Relaxed crystal structures

Ca4AsBr5 (C2/m), relaxed in HSEsol:
{"group": "C2/m", "cell": {"a": 18.174, "b": 4.217, "c": 8.281, "beta": 104.9}, "sites": [["Ca", "4i", 0.1627, 0, 0.1037], ["Ca", "4i", 0.4983, 0, 0.7618], ["As", "2a", 0, 0, 0], ["Br", "2c", 0, 0, 0.5], ["Br", "4i", 0.3302, 0, 0.1433], ["Br", "4i", 0.3325, 0, 0.6607]]}

CaCd2As2 (P-3m1), relaxed in HSEsol:
{"group": "P-3m1", "cell": {"a": 4.37, "c": 7.103}, "sites": [["Ca", "1a", 0, 0, 0], ["Cd", "2d", "1/3", "2/3", 0.6336], ["As", "2d", "1/3", "2/3", 0.2372]]}

CaZn2As2 (P-3m1), relaxed in HSEsol:
{"group": "P-3m1", "cell": {"a": 4.124, "c": 6.935}, "sites": [["Ca", "1a", 0, 0, 0], ["Zn", "2d", "1/3", "2/3", 0.6304], ["As", "2d", "1/3", "2/3", 0.2586]]}

CaGa2As2 (R-3m), relaxed in HSEsol:
{"group": "R-3m", "cell": {"a": 3.955, "c": 24.84}, "sites": [["Ca", "3a", 0, 0, 0], ["Ga", "6c", 0, 0, 0.4512], ["As", "6c", 0, 0, 0.2564]]}

Ca2CdAs2 (Cmc21), relaxed in HSEsol:
{"group": "Cmc2_1", "cell": {"a": 4.281, "b": 16.266, "c": 7.127}, "sites": [["Ca", "4a", 0, 0.2996, 0.54], ["Ca", "4a", 0, 0.4668, 0.1954], ["Cd", "4a", 0, 0.0982, 0.3587], ["As", "4a", 0, 0.0641, -0.0159], ["As", "4a", 0, 0.3196, -0.0371]]}
